Relaxed structures: P4/mmm MnGa(101) on Fm-3m Na2S(111)

3 cells of MnGa(101) on 4 of Na2S(111), with [010] along [1-21]; the film is strained by +0.1% and −4.4% in the plane and +2.4% along its normal. The learned potential PET-MAD placed the film on the substrate, for up to three pairs of terminations. DFT then relaxed up to 6 Å on each side of the interface, with the rest of the substrate held and the rest of the film rigid, and the same atoms of each slab alone.

The interface (36 Ga, 36 Mn, 40 Na and 20 S atoms), relaxed in r2SCAN+rVV10:
132
Lattice="0 7.9313 0 -9.1583 0 0 0 0 44.8" pbc="T T F"
Na -6.864 1.322 6.95
Na -2.284 1.322 6.95
Na -9.153 5.288 6.95
Na -4.574 5.288 6.95
S -9.15 2.645 7.803
S -4.571 2.645 7.803
S -6.861 6.611 7.803
S -2.282 6.611 7.803
Na -9.147 0.006 8.78
Na -4.568 0.006 8.78
Na -6.858 3.972 8.78
Na -2.278 3.972 8.78
Na -4.585 2.64 10.633
Na -0.006 2.64 10.633
Na -6.875 6.606 10.633
Na -2.296 6.606 10.633
S -4.579 0 11.564
S 0 0 11.564
S -6.869 3.966 11.564
S -2.29 3.966 11.564
Na -6.869 1.322 12.499
Na -2.29 1.322 12.499
Na -4.579 5.287 12.499
Na 0 5.287 12.499
Na -4.579 0 14.368
Na 0 0 14.368
Na -6.869 3.966 14.368
Na -2.29 3.966 14.368
S -6.869 1.322 15.303
S -2.29 1.322 15.303
S -4.579 5.287 15.303
S 0 5.287 15.303
Na -4.579 2.644 16.238
Na 0 2.644 16.238
Na -6.869 6.609 16.238
Na -2.29 6.609 16.238
Na -6.869 1.322 18.107
Na -2.29 1.322 18.107
Na -4.579 5.287 18.107
Na 0 5.287 18.107
S -6.872 6.591 19.014
S -2.294 6.591 19.014
S -4.581 2.678 19.086
S -0.001 2.678 19.086
Na -4.587 0.023 19.908
Na -0.006 0.023 19.908
Na -6.87 3.96 20.024
Na -2.292 3.963 20.02
Na -6.875 6.674 21.78
Na -2.296 6.676 21.779
Na -9.154 2.641 22.002
Na -4.579 2.642 22.001
S -4.59 0.027 22.607
S -0.01 0.026 22.607
S -6.856 3.998 23.015
S -2.277 3.998 23.013
Na -9.152 5.534 23.712
Na -4.575 5.535 23.712
Na -6.886 1.07 23.823
Na -2.306 1.074 23.825
Mn -6.845 3.912 25.479
Mn -2.267 3.914 25.475
Ga -9.126 2.607 26.447
Ga -4.546 2.607 26.445
Ga -9.131 7.909 26.422
Ga -4.552 7.908 26.421
Ga -9.133 5.216 26.575
Ga -4.552 5.216 26.575
Mn -6.86 6.548 26.644
Mn -2.28 6.547 26.644
Mn -6.861 1.341 26.783
Mn -2.282 1.341 26.78
Mn -8.416 3.917 28.848
Mn -3.837 3.917 28.85
Ga -6.164 5.233 28.823
Ga -1.585 5.233 28.824
Mn -8.531 1.282 28.914
Mn -3.952 1.281 28.912
Ga -6.168 2.625 28.871
Ga -1.589 2.625 28.871
Mn -8.489 6.564 28.909
Mn -3.91 6.564 28.909
Ga -6.192 7.884 28.904
Ga -1.613 7.885 28.903
Ga -7.873 2.601 31.126
Ga -3.294 2.6 31.127
Mn -5.586 3.925 31.099
Mn -1.007 3.925 31.099
Ga -7.874 5.246 31.131
Ga -3.295 5.246 31.132
Mn -5.597 6.566 31.129
Mn -1.018 6.566 31.129
Ga -7.881 7.89 31.115
Ga -3.302 7.89 31.114
Mn -5.593 1.282 31.15
Mn -1.014 1.282 31.15
Mn -7.273 1.279 33.364
Mn -2.694 1.279 33.364
Ga -4.984 2.601 33.364
Ga -0.405 2.601 33.364
Mn -7.273 3.923 33.364
Mn -2.694 3.923 33.364
Ga -4.984 5.245 33.364
Ga -0.405 5.245 33.364
Mn -7.273 6.566 33.364
Mn -2.694 6.566 33.364
Ga -4.984 7.888 33.364
Ga -0.405 7.888 33.364
Mn -8.949 1.279 35.619
Mn -4.37 1.279 35.619
Ga -6.659 2.601 35.619
Ga -2.08 2.601 35.619
Mn -8.949 3.923 35.619
Mn -4.37 3.923 35.619
Ga -6.659 5.245 35.619
Ga -2.08 5.245 35.619
Mn -8.949 6.566 35.619
Mn -4.37 6.566 35.619
Ga -6.659 7.888 35.619
Ga -2.08 7.888 35.619
Mn -6.045 1.279 37.873
Mn -1.466 1.279 37.873
Ga -8.334 2.601 37.873
Ga -3.755 2.601 37.873
Mn -6.045 3.923 37.873
Mn -1.466 3.923 37.873
Ga -8.334 5.245 37.873
Ga -3.755 5.245 37.873
Mn -6.045 6.566 37.873
Mn -1.466 6.566 37.873
Ga -8.334 7.888 37.873
Ga -3.755 7.888 37.873

The strained slab of P4/mmm MnGa(101) alone (36 Ga and 36 Mn atoms), relaxed in r2SCAN+rVV10:
72
Lattice="0 7.9313 0 -9.1583 0 0 0 0 25.6" pbc="T T F"
Ga -8.525 1.026 7.026
Ga -3.946 1.026 7.026
Ga -8.525 3.669 7.026
Ga -3.946 3.669 7.026
Ga -8.525 6.313 7.026
Ga -3.946 6.313 7.026
Mn -6.237 2.347 7.211
Mn -1.658 2.347 7.211
Mn -6.237 4.991 7.211
Mn -1.658 4.991 7.211
Mn -6.237 7.635 7.211
Mn -1.658 7.635 7.211
Ga -5.568 1.026 9.436
Ga -0.989 1.026 9.436
Ga -5.568 3.67 9.436
Ga -0.989 3.67 9.436
Ga -5.568 6.313 9.436
Ga -0.989 6.313 9.436
Mn -7.88 2.348 9.471
Mn -3.301 2.348 9.471
Mn -7.88 4.992 9.471
Mn -3.301 4.992 9.471
Mn -7.88 7.635 9.471
Mn -3.301 7.635 9.471
Ga -7.284 1.026 11.689
Ga -2.705 1.026 11.689
Mn -5 2.348 11.684
Mn -0.421 2.348 11.684
Ga -7.284 3.67 11.689
Ga -2.705 3.67 11.689
Mn -5 4.992 11.684
Mn -0.421 4.992 11.684
Ga -7.284 6.313 11.689
Ga -2.705 6.313 11.689
Mn -5 7.635 11.684
Mn -0.421 7.635 11.684
Ga -8.964 1.026 13.927
Ga -4.385 1.026 13.927
Mn -6.675 2.348 13.927
Mn -2.095 2.348 13.927
Ga -8.964 3.67 13.927
Ga -4.385 3.67 13.927
Mn -6.675 4.991 13.927
Mn -2.095 4.991 13.927
Ga -8.964 6.313 13.927
Ga -4.385 6.313 13.927
Mn -6.675 7.635 13.927
Mn -2.095 7.635 13.927
Ga -6.06 1.026 16.182
Ga -1.481 1.026 16.182
Mn -8.35 2.348 16.182
Mn -3.771 2.348 16.182
Ga -6.06 3.67 16.182
Ga -1.481 3.67 16.182
Mn -8.35 4.991 16.182
Mn -3.771 4.991 16.182
Ga -6.06 6.313 16.182
Ga -1.481 6.313 16.182
Mn -8.35 7.635 16.182
Mn -3.771 7.635 16.182
Ga -7.736 1.026 18.436
Ga -3.156 1.026 18.436
Mn -5.446 2.348 18.436
Mn -0.867 2.348 18.436
Ga -7.736 3.67 18.436
Ga -3.156 3.67 18.436
Mn -5.446 4.991 18.436
Mn -0.867 4.991 18.436
Ga -7.736 6.313 18.436
Ga -3.156 6.313 18.436
Mn -5.446 7.635 18.436
Mn -0.867 7.635 18.436
